Relaxed structures from a DFT study of HI adsorbed on amorphous Al2O3 with 7.2 OH per nm²

They can include metastable forms and reference structures, such as a clean host or a free molecule. Learned potentials proposed many of the starting structures, and made any amorphous part.

A slab (Al36H15IO61), relaxed in r2SCAN+rVV10 with the first 52 atoms held:
113
Lattice="10.3634 0 0 -0.0736 10.699 0 0 0 29" pbc="T T F"
H 0.559 4.656 5
H 9.607 0.713 5.199
H 5.632 10.403 5.731
O 0.467 5.129 5.829
O 9.748 10.666 5.761
H 9.216 6.821 6.071
O 5.081 10.394 6.52
H 5.85 3.325 6.611
H 1.074 0.032 6.696
O 8.667 6.339 6.703
O 9.895 2.857 6.856
O 7.309 9.059 6.923
O 7.394 1.112 7.008
O 5.21 2.731 7.013
O 2.407 3.369 7.13
Al 9.449 4.684 7.081
Al 1.776 5.05 7.104
O 2.843 6.349 7.106
Al 8.641 10.293 7.097
O 1.708 0.529 7.281
Al 1.059 2.227 7.485
Al 5.694 1.061 7.626
O 7.882 4.029 7.639
O 9.609 8.793 7.656
Al 8.473 2.212 7.85
Al 5.698 9.097 7.78
Al 8.071 7.673 7.858
O 3.776 9.044 8.201
Al 3.864 3.176 8.336
O 0.419 4.942 8.326
O 9.387 0.712 8.424
Al 3.141 7.388 8.432
O 4.031 1.361 8.509
O 6.329 7.542 8.528
Al 2.936 10.63 8.5
O 5.972 10.427 8.972
Al 6.879 4.149 9.114
O 0.801 2.328 9.245
O 5.134 4.168 9.174
Al 10.305 8.272 9.16
O 1.593 7.613 9.329
O 9.011 7.104 9.36
O 7.605 2.534 9.503
O 2.728 4.054 9.619
Al 0.226 0.58 9.739
O 4.096 6.629 9.674
Al 0.954 4.024 9.782
O 1.936 10.629 9.955
O 7.274 5.504 10.122
Al 5.875 6.843 10.183
O 9.971 9.604 10.252
Al 4.009 4.947 10.604
Al 5.887 10.128 10.643
Al 8.893 5.936 10.694
O 10.019 4.528 10.915
Al 8.028 1.811 11.077
Al 2.004 7.239 11.085
O 9.744 1.309 11.211
O 6.368 8.456 11.199
O 4.393 10.562 11.499
O 6.886 0.569 11.577
O 2.489 5.627 11.634
O 5.249 5.954 11.608
O 0.27 7.391 11.642
O 4.545 3.545 11.736
Al 2.557 10.39 11.685
Al 10.113 9.094 11.891
O 2.731 8.546 12.033
O 7.697 3.148 12.165
O 2.308 1.429 12.34
O 8.581 5.904 12.503
O 0.88 10.207 12.549
Al 0.366 1.167 12.727
Al 3.567 2.522 12.764
Al 6.055 3.351 12.765
Al 9.563 4.298 12.755
Al 7.086 8.499 12.876
O 8.834 8.586 12.945
Al 5.38 0.226 13.047
O 0.275 2.896 13.243
Al 5.154 6.157 13.31
Al 2.235 5.465 13.433
Al 9.957 6.978 13.437
O 5.122 1.916 13.481
O 0.498 5.418 13.46
H 1.078 3.246 13.668
O 2.798 3.765 13.829
O 3.547 6.641 13.82
O 6.512 7.144 13.809
O 6.65 9.986 13.787
O 9.357 0.935 13.932
O 6.049 4.716 13.9
Al 2.873 8.364 13.916
O 3.908 10.017 13.89
Al 7.643 5.625 14.126
O 1.031 7.919 14.14
O 8.62 4.098 14.356
Al 8.053 10.627 14.702
H 2.831 3.797 14.838
Al 9.116 2.494 14.937
O 8.877 6.717 14.931
H 3.89 10.048 14.869
H 0.978 8.003 15.105
H 8.615 7.566 15.348
O 7.603 1.512 15.46
O 2.998 8.662 15.657
O 8.505 9.363 15.789
H 7.064 1.669 16.236
O 10.238 2.424 16.207
H 3.013 7.909 16.257
H 0.363 3.183 16.544
H 9.056 9.558 16.549
I 2.233 5.156 16.61

A slab (Al36H15IO61), relaxed in r2SCAN+rVV10 with the first 52 atoms held:
113
Lattice="10.3634 0 0 -0.0736 10.699 0 0 0 29" pbc="T T F"
H 0.559 4.656 5
H 9.607 0.713 5.199
H 5.632 10.403 5.731
O 0.467 5.129 5.829
O 9.748 10.666 5.761
H 9.216 6.821 6.071
O 5.081 10.394 6.52
H 5.85 3.325 6.611
H 1.074 0.032 6.696
O 8.667 6.339 6.703
O 9.895 2.857 6.856
O 7.309 9.059 6.923
O 7.394 1.112 7.008
O 5.21 2.731 7.013
O 2.407 3.369 7.13
Al 9.449 4.684 7.081
Al 1.776 5.05 7.104
O 2.843 6.349 7.106
Al 8.641 10.293 7.097
O 1.708 0.529 7.281
Al 1.059 2.227 7.485
Al 5.694 1.061 7.626
O 7.882 4.029 7.639
O 9.609 8.793 7.656
Al 8.473 2.212 7.85
Al 5.698 9.097 7.78
Al 8.071 7.673 7.858
O 3.776 9.044 8.201
Al 3.864 3.176 8.336
O 0.419 4.942 8.326
O 9.387 0.712 8.424
Al 3.141 7.388 8.432
O 4.031 1.361 8.509
O 6.329 7.542 8.528
Al 2.936 10.63 8.5
O 5.972 10.427 8.972
Al 6.879 4.149 9.114
O 0.801 2.328 9.245
O 5.134 4.168 9.174
Al 10.305 8.272 9.16
O 1.593 7.613 9.329
O 9.011 7.104 9.36
O 7.605 2.534 9.503
O 2.728 4.054 9.619
Al 0.226 0.58 9.739
O 4.096 6.629 9.674
Al 0.954 4.024 9.782
O 1.936 10.629 9.955
O 7.274 5.504 10.122
Al 5.875 6.843 10.183
O 9.971 9.604 10.252
Al 4.009 4.947 10.604
Al 5.887 10.123 10.642
Al 8.894 5.933 10.699
O 10.053 4.543 10.953
Al 8.016 1.819 11.089
Al 1.987 7.264 11.082
O 9.744 1.331 11.209
O 6.371 8.449 11.19
O 4.388 10.533 11.497
O 6.888 0.556 11.576
O 2.474 5.648 11.572
O 5.233 5.974 11.623
O 0.259 7.414 11.651
Al 2.553 10.396 11.689
O 4.514 3.568 11.768
Al 10.096 9.121 11.897
O 2.727 8.534 12.061
O 7.637 3.126 12.185
O 2.305 1.428 12.32
O 8.607 5.92 12.512
O 0.876 10.226 12.534
Al 0.396 1.206 12.71
Al 3.49 2.588 12.83
Al 6.011 3.331 12.782
Al 9.666 4.351 12.809
Al 7.059 8.501 12.869
Al 5.343 0.233 13.043
O 8.811 8.609 12.955
O 0.299 2.912 13.348
Al 2.263 5.355 13.319
Al 5.122 6.142 13.329
Al 9.949 7.034 13.442
O 5.069 1.911 13.495
O 0.54 5.511 13.531
H 1.246 3.249 13.664
O 2.618 3.736 13.796
O 6.491 7.14 13.807
O 6.617 9.985 13.782
O 9.39 0.916 13.913
O 6.041 4.712 13.918
O 3.484 6.574 13.878
Al 2.835 8.34 13.934
O 3.881 9.993 13.897
Al 7.635 5.62 14.093
O 0.962 8.046 14.158
O 8.655 4.134 14.356
Al 8.042 10.644 14.648
Al 9.166 2.5 14.865
O 8.854 6.735 14.944
H 3.86 10.088 14.866
H 0.772 8.457 15.011
H 8.572 7.588 15.339
O 7.596 1.548 15.352
O 2.991 8.654 15.677
O 8.508 9.4 15.769
H 7.002 1.754 16.073
O 10.114 2.412 16.288
H 2.78 7.962 16.303
H 0.241 3.17 16.605
H 8.977 9.645 16.569
I 0.567 5.976 17.201
H 1.541 5.806 18.486

A slab (Al36H15IO61), relaxed in r2SCAN+rVV10 with the first 52 atoms held:
113
Lattice="10.3634 0 0 -0.0736 10.699 0 0 0 29" pbc="T T F"
H 0.559 4.656 5
H 9.607 0.713 5.199
H 5.632 10.403 5.731
O 0.467 5.129 5.829
O 9.748 10.666 5.761
H 9.216 6.821 6.071
O 5.081 10.394 6.52
H 5.85 3.325 6.611
H 1.074 0.032 6.696
O 8.667 6.339 6.703
O 9.895 2.857 6.856
O 7.309 9.059 6.923
O 7.394 1.112 7.008
O 5.21 2.731 7.013
O 2.407 3.369 7.13
Al 9.449 4.684 7.081
Al 1.776 5.05 7.104
O 2.843 6.349 7.106
Al 8.641 10.293 7.097
O 1.708 0.529 7.281
Al 1.059 2.227 7.485
Al 5.694 1.061 7.626
O 7.882 4.029 7.639
O 9.609 8.793 7.656
Al 8.473 2.212 7.85
Al 5.698 9.097 7.78
Al 8.071 7.673 7.858
O 3.776 9.044 8.201
Al 3.864 3.176 8.336
O 0.419 4.942 8.326
O 9.387 0.712 8.424
Al 3.141 7.388 8.432
O 4.031 1.361 8.509
O 6.329 7.542 8.528
Al 2.936 10.63 8.5
O 5.972 10.427 8.972
Al 6.879 4.149 9.114
O 0.801 2.328 9.245
O 5.134 4.168 9.174
Al 10.305 8.272 9.16
O 1.593 7.613 9.329
O 9.011 7.104 9.36
O 7.605 2.534 9.503
O 2.728 4.054 9.619
Al 0.226 0.58 9.739
O 4.096 6.629 9.674
Al 0.954 4.024 9.782
O 1.936 10.629 9.955
O 7.274 5.504 10.122
Al 5.875 6.843 10.183
O 9.971 9.604 10.252
Al 4.009 4.947 10.604
Al 5.897 10.122 10.648
Al 8.888 5.929 10.7
O 10.064 4.559 10.954
Al 8.021 1.82 11.089
Al 1.992 7.269 11.079
O 9.75 1.324 11.21
O 6.385 8.443 11.189
O 4.393 10.511 11.528
O 6.905 0.552 11.56
O 2.487 5.657 11.574
O 5.229 5.979 11.621
O 0.286 7.438 11.681
Al 2.55 10.412 11.681
O 4.519 3.57 11.771
Al 10.094 9.134 11.896
O 2.74 8.539 12.06
O 7.633 3.128 12.175
O 2.323 1.422 12.334
O 8.625 5.932 12.512
O 0.881 10.228 12.541
Al 0.388 1.212 12.724
Al 3.501 2.591 12.842
Al 6.016 3.321 12.786
Al 9.69 4.369 12.818
Al 7.077 8.5 12.871
O 8.832 8.619 12.974
Al 5.331 0.213 13.072
O 0.33 2.932 13.291
Al 2.279 5.35 13.312
Al 5.14 6.135 13.325
O 5.069 1.896 13.486
O 0.567 5.536 13.547
Al 9.971 7.053 13.469
H 1.246 3.247 13.651
O 2.66 3.755 13.81
O 6.494 7.142 13.807
O 6.619 9.981 13.759
O 9.387 0.937 13.926
O 6.054 4.712 13.914
O 3.495 6.593 13.889
Al 2.85 8.34 13.891
O 3.85 9.919 13.989
Al 7.653 5.626 14.098
O 1.018 8.081 14.233
O 8.665 4.135 14.341
Al 8.03 10.65 14.667
Al 9.116 2.502 14.906
O 8.866 6.745 14.937
H 3.995 10.217 14.926
H 0.714 8.569 15.01
H 8.59 7.602 15.333
O 7.586 1.545 15.366
O 8.591 9.383 15.727
O 3.033 8.327 15.845
H 6.892 1.631 16.033
O 10.165 2.468 16.25
H 3.074 7.463 16.268
H 3.639 8.957 16.355
H 0.253 3.239 16.588
H 8.372 9.484 16.657
I 4.949 10.66 17.104

A slab (Al36H15IO61), relaxed in r2SCAN+rVV10 with the first 52 atoms held:
113
Lattice="10.3634 0 0 -0.0736 10.699 0 0 0 29" pbc="T T F"
H 0.559 4.656 5
H 9.607 0.713 5.199
H 5.632 10.403 5.731
O 0.467 5.129 5.829
O 9.748 10.666 5.761
H 9.216 6.821 6.071
O 5.081 10.394 6.52
H 5.85 3.325 6.611
H 1.074 0.032 6.696
O 8.667 6.339 6.703
O 9.895 2.857 6.856
O 7.309 9.059 6.923
O 7.394 1.112 7.008
O 5.21 2.731 7.013
O 2.407 3.369 7.13
Al 9.449 4.684 7.081
Al 1.776 5.05 7.104
O 2.843 6.349 7.106
Al 8.641 10.293 7.097
O 1.708 0.529 7.281
Al 1.059 2.227 7.485
Al 5.694 1.061 7.626
O 7.882 4.029 7.639
O 9.609 8.793 7.656
Al 8.473 2.212 7.85
Al 5.698 9.097 7.78
Al 8.071 7.673 7.858
O 3.776 9.044 8.201
Al 3.864 3.176 8.336
O 0.419 4.942 8.326
O 9.387 0.712 8.424
Al 3.141 7.388 8.432
O 4.031 1.361 8.509
O 6.329 7.542 8.528
Al 2.936 10.63 8.5
O 5.972 10.427 8.972
Al 6.879 4.149 9.114
O 0.801 2.328 9.245
O 5.134 4.168 9.174
Al 10.305 8.272 9.16
O 1.593 7.613 9.329
O 9.011 7.104 9.36
O 7.605 2.534 9.503
O 2.728 4.054 9.619
Al 0.226 0.58 9.739
O 4.096 6.629 9.674
Al 0.954 4.024 9.782
O 1.936 10.629 9.955
O 7.274 5.504 10.122
Al 5.875 6.843 10.183
O 9.971 9.604 10.252
Al 4.009 4.947 10.604
Al 5.901 10.119 10.646
Al 8.885 5.933 10.703
O 10.068 4.564 10.962
Al 8.014 1.816 11.093
Al 1.986 7.262 11.072
O 9.748 1.326 11.221
O 6.381 8.443 11.193
O 4.399 10.522 11.515
O 6.918 0.527 11.581
O 2.474 5.647 11.563
O 5.233 5.97 11.614
O 0.29 7.454 11.692
Al 2.553 10.411 11.697
O 4.504 3.572 11.776
Al 10.092 9.145 11.894
O 2.758 8.528 12.03
O 7.59 3.114 12.165
O 2.304 1.437 12.316
O 8.632 5.962 12.508
O 0.878 10.231 12.551
Al 0.39 1.221 12.739
Al 3.479 2.597 12.838
Al 5.997 3.328 12.794
Al 9.714 4.405 12.829
Al 7.074 8.517 12.873
O 8.826 8.65 12.976
Al 5.314 0.228 13.064
O 0.322 2.943 13.335
Al 2.277 5.346 13.303
Al 5.141 6.134 13.313
O 5.042 1.901 13.503
Al 9.983 7.088 13.497
O 0.575 5.567 13.556
H 1.244 3.256 13.695
O 2.65 3.755 13.817
O 3.495 6.579 13.85
O 6.485 7.154 13.796
O 6.573 9.982 13.801
O 9.369 0.973 13.945
O 6.045 4.721 13.919
Al 2.864 8.324 13.853
O 3.724 10.009 13.916
Al 7.648 5.649 14.083
O 8.644 4.162 14.297
O 1.054 8.097 14.261
H 3.388 10.48 14.713
Al 8.004 10.69 14.661
Al 9.103 2.557 14.899
O 8.852 6.772 14.936
H 0.787 8.795 14.89
O 7.517 1.597 15.322
H 8.567 7.606 15.363
O 3.367 8.216 15.751
O 8.468 9.456 15.783
H 6.951 1.778 16.074
H 3.137 7.371 16.155
H 2.953 8.942 16.301
O 9.937 2.826 16.353
H 9.178 9.668 16.398
I 1.727 0.118 16.51
H 0.164 2.188 16.754

A slab (Al36H15IO61), relaxed in r2SCAN+rVV10 with the first 52 atoms held:
113
Lattice="10.3634 0 0 -0.0736 10.699 0 0 0 29" pbc="T T F"
H 0.559 4.656 5
H 9.607 0.713 5.199
H 5.632 10.403 5.731
O 0.467 5.129 5.829
O 9.748 10.666 5.761
H 9.216 6.821 6.071
O 5.081 10.394 6.52
H 5.85 3.325 6.611
H 1.074 0.032 6.696
O 8.667 6.339 6.703
O 9.895 2.857 6.856
O 7.309 9.059 6.923
O 7.394 1.112 7.008
O 5.21 2.731 7.013
O 2.407 3.369 7.13
Al 9.449 4.684 7.081
Al 1.776 5.05 7.104
O 2.843 6.349 7.106
Al 8.641 10.293 7.097
O 1.708 0.529 7.281
Al 1.059 2.227 7.485
Al 5.694 1.061 7.626
O 7.882 4.029 7.639
O 9.609 8.793 7.656
Al 8.473 2.212 7.85
Al 5.698 9.097 7.78
Al 8.071 7.673 7.858
O 3.776 9.044 8.201
Al 3.864 3.176 8.336
O 0.419 4.942 8.326
O 9.387 0.712 8.424
Al 3.141 7.388 8.432
O 4.031 1.361 8.509
O 6.329 7.542 8.528
Al 2.936 10.63 8.5
O 5.972 10.427 8.972
Al 6.879 4.149 9.114
O 0.801 2.328 9.245
O 5.134 4.168 9.174
Al 10.305 8.272 9.16
O 1.593 7.613 9.329
O 9.011 7.104 9.36
O 7.605 2.534 9.503
O 2.728 4.054 9.619
Al 0.226 0.58 9.739
O 4.096 6.629 9.674
Al 0.954 4.024 9.782
O 1.936 10.629 9.955
O 7.274 5.504 10.122
Al 5.875 6.843 10.183
O 9.971 9.604 10.252
Al 4.009 4.947 10.604
Al 5.903 10.116 10.641
Al 8.892 5.939 10.699
O 10.042 4.551 10.934
Al 8.03 1.808 11.078
Al 1.995 7.256 11.082
O 9.75 1.318 11.213
O 6.379 8.44 11.19
O 4.396 10.515 11.495
O 6.92 0.54 11.557
O 2.474 5.626 11.589
O 5.224 5.977 11.619
O 0.274 7.401 11.662
Al 2.554 10.388 11.7
O 4.511 3.573 11.753
Al 10.099 9.106 11.896
O 2.729 8.526 12.068
O 7.683 3.143 12.159
O 2.32 1.423 12.347
O 8.609 5.915 12.515
O 0.869 10.221 12.547
Al 0.361 1.183 12.736
Al 6.045 3.344 12.748
Al 3.552 2.535 12.794
Al 9.609 4.327 12.779
Al 7.073 8.498 12.872
O 8.82 8.593 12.95
Al 5.329 0.2 13.052
O 0.331 2.931 13.187
Al 2.259 5.393 13.332
Al 5.134 6.145 13.326
O 5.13 1.898 13.409
O 0.541 5.46 13.541
Al 9.958 7.01 13.463
H 1.011 3.195 13.831
O 6.49 7.147 13.811
O 6.608 9.978 13.776
O 9.34 0.968 13.947
O 2.825 3.782 13.906
O 6.061 4.718 13.871
O 3.495 6.574 13.882
O 3.835 10.027 13.902
Al 2.843 8.344 13.953
Al 7.633 5.631 14.115
O 0.984 8.008 14.172
O 8.633 4.119 14.351
Al 7.992 10.667 14.69
H 3.233 3.633 14.859
O 8.859 6.729 14.943
H 3.793 10.17 14.867
Al 9.01 2.499 14.953
H 0.846 8.304 15.083
H 8.583 7.58 15.348
O 7.514 1.543 15.431
O 2.99 8.623 15.691
O 8.495 9.395 15.754
H 6.679 1.839 15.853
O 10.288 2.456 16.077
H 3.081 7.915 16.328
I 4.345 2.874 16.615
H 8.816 9.612 16.631
H 0.15 3.113 16.732

A slab (Al36H15IO61), relaxed in r2SCAN+rVV10 with the first 52 atoms held:
113
Lattice="10.3634 0 0 -0.0736 10.699 0 0 0 29" pbc="T T F"
H 0.559 4.656 5
H 9.607 0.713 5.199
H 5.632 10.403 5.731
O 0.467 5.129 5.829
O 9.748 10.666 5.761
H 9.216 6.821 6.071
O 5.081 10.394 6.52
H 5.85 3.325 6.611
H 1.074 0.032 6.696
O 8.667 6.339 6.703
O 9.895 2.857 6.856
O 7.309 9.059 6.923
O 7.394 1.112 7.008
O 5.21 2.731 7.013
O 2.407 3.369 7.13
Al 9.449 4.684 7.081
Al 1.776 5.05 7.104
O 2.843 6.349 7.106
Al 8.641 10.293 7.097
O 1.708 0.529 7.281
Al 1.059 2.227 7.485
Al 5.694 1.061 7.626
O 7.882 4.029 7.639
O 9.609 8.793 7.656
Al 8.473 2.212 7.85
Al 5.698 9.097 7.78
Al 8.071 7.673 7.858
O 3.776 9.044 8.201
Al 3.864 3.176 8.336
O 0.419 4.942 8.326
O 9.387 0.712 8.424
Al 3.141 7.388 8.432
O 4.031 1.361 8.509
O 6.329 7.542 8.528
Al 2.936 10.63 8.5
O 5.972 10.427 8.972
Al 6.879 4.149 9.114
O 0.801 2.328 9.245
O 5.134 4.168 9.174
Al 10.305 8.272 9.16
O 1.593 7.613 9.329
O 9.011 7.104 9.36
O 7.605 2.534 9.503
O 2.728 4.054 9.619
Al 0.226 0.58 9.739
O 4.096 6.629 9.674
Al 0.954 4.024 9.782
O 1.936 10.629 9.955
O 7.274 5.504 10.122
Al 5.875 6.843 10.183
O 9.971 9.604 10.252
Al 4.009 4.947 10.604
Al 5.891 10.117 10.634
Al 8.892 5.936 10.7
O 10.083 4.585 10.962
Al 8.015 1.801 11.089
Al 1.997 7.285 11.087
O 9.729 1.299 11.2
O 6.364 8.44 11.175
O 4.391 10.559 11.464
O 6.908 0.521 11.576
O 2.473 5.647 11.583
O 5.234 5.966 11.618
O 0.293 7.463 11.703
Al 2.561 10.418 11.712
O 4.489 3.581 11.771
Al 10.103 9.171 11.908
O 2.762 8.539 12.058
O 7.609 3.059 12.237
O 2.271 1.509 12.265
O 8.643 5.961 12.511
O 0.903 10.264 12.53
Al 0.397 1.253 12.712
Al 3.504 2.562 12.806
Al 5.993 3.356 12.782
Al 9.746 4.416 12.84
Al 7.059 8.517 12.844
Al 5.313 0.237 13.025
O 8.807 8.66 12.962
O 0.072 2.885 13.318
Al 2.272 5.433 13.322
Al 5.126 6.161 13.32
O 5.07 1.919 13.475
Al 9.968 7.095 13.479
O 0.578 5.558 13.603
O 6.492 7.159 13.782
O 6.542 9.961 13.774
O 3.702 10.144 13.81
O 2.856 3.85 13.881
O 6.036 4.736 13.911
O 3.5 6.61 13.873
Al 2.856 8.398 13.94
O 9.412 0.793 13.957
Al 7.636 5.679 14.082
O 0.992 8.101 14.2
O 8.627 4.227 14.374
Al 9.045 2.505 14.509
Al 7.976 10.621 14.64
H 3.508 10.508 14.699
H 2.589 3.451 14.753
O 8.848 6.8 14.943
H 0.87 8.406 15.108
O 7.526 1.601 15.168
H 8.546 7.644 15.343
H 6.72 1.921 15.579
O 3.102 8.624 15.669
O 8.333 9.415 15.832
O 9.91 2.672 16.18
I 2.656 1.678 16.335
H 0.469 2.276 16.274
H 3.138 7.866 16.251
H 10.002 3.611 16.388
H 8.815 9.638 16.629
